Crystal record: Ba3ZnSe4 (R-3c)

Ba3ZnSe4 was built from Ba3ZnO4 (R-3c; itself a constructed crystal) by replacing O by Se.

How was it computed?
PBEsol: plane-wave DFT (VASP), gave the structure
HSE06: hybrid DFT (VASP), relaxed for itself
MACE-MPA-0: machine-learned potential, relaxed for itself
r2SCAN: meta-GGA DFT (VASP), relaxed for itself

Computing times, on virtual CPUs of a shared Intel Xeon server
Method | k-points | One run
PBEsol (VASP) | 4×4×4 | 4.5 min on 6 CPUs
r2SCAN (VASP) | 4×4×4 | 6.5 min on 16 CPUs
DD-PBE0 (VASP) | 2×2×2 | 3.3 min on 16 CPUs
HSE06 (VASP) | 2×2×2 | 6.6 min on 16 CPUs
MACE-MPA-0 | n/a | under 1 s on 1 CPU
One run is the wall time to compute the 16-atom cell from scratch, at fixed geometry with those k-points, plus any analysis of its bands, orbitals and charges, which differs between methods. One run of DD-PBE0 (VASP) leaves out the run for its permittivity. Semilocal runs correct the energies, forces and stresses of HSE06 (VASP) for a coarse k-mesh, and a single run's time leaves them out.

The HSE06 k-mesh is coarse, which can put its gap about 0.05 eV off.

Where are the atoms?
data_Ba3ZnSe4
_symmetry_space_group_name_H-M 'R-3c'
_symmetry_Int_Tables_number 167
_cell_length_a 9.443
_cell_length_b 9.443
_cell_length_c 19.465
_cell_angle_alpha 90
_cell_angle_beta 90
_cell_angle_gamma 120
loop_
_atom_site_label
_atom_site_fract_x
_atom_site_fract_y
_atom_site_fract_z
Se1 0 0 0
Se2 0 0.249 0.75
Zn1 0 0 0.25
Ba1 0 0.3997 0.25

Zn has 3 Se at 2.35 Å.

What does the calculation predict?
Property | PBEsol | HSE06 | MACE-MPA-0 | r2SCAN
Band gap (eV) | 1.63 | 2.66 | n/a | 2.17
Formation energy (eV/atom) | −1.695 | −1.907 | −1.688 | −1.972
Volume per atom (Å³) | 31.32 | 32.68 | 33.32 | 32.76
Bulk modulus (GPa) | 39 | n/a | 35 | n/a
Harmonic-mean electron mass (m_e) | n/a | 0.821 | n/a | 0.859
Harmonic-mean hole mass (m_e) | n/a | 0.55 | n/a | 0.59
Shear modulus (GPa) | 21 | n/a | 19 | n/a

In PBEsol the gap is indirect; the valence edge is mainly Se p; the conduction edge is mainly Ba d, Se p and Zn p.

What is known of its stability?
At 0 K, PBEsol finds no imaginary vibration at the zone centre.